Relaxed crystal structures

Zr2Fe3Ga (P63/mmc), relaxed in r2SCAN:
{"group": "P6_3/mmc", "cell": {"a": 5.046, "c": 8.258}, "sites": [["Zr", "4f", "1/3", "2/3", 0.0629], ["Fe", "6h", 0.8284, 0.6568, 0.25], ["Ga", "2a", 0, 0, 0]]}

ZrFe3Co2 (Imm2), relaxed in r2SCAN:
{"group": "Imm2", "cell": {"a": 4.866, "b": 4.887, "c": 6.674}, "sites": [["Zr", "2a", 0, 0, 0], ["Fe", "2b", 0, 0.5, 0.241], ["Fe", "4d", 0, 0.2486, 0.6194], ["Co", "4c", 0.251, 0, 0.3727]]}
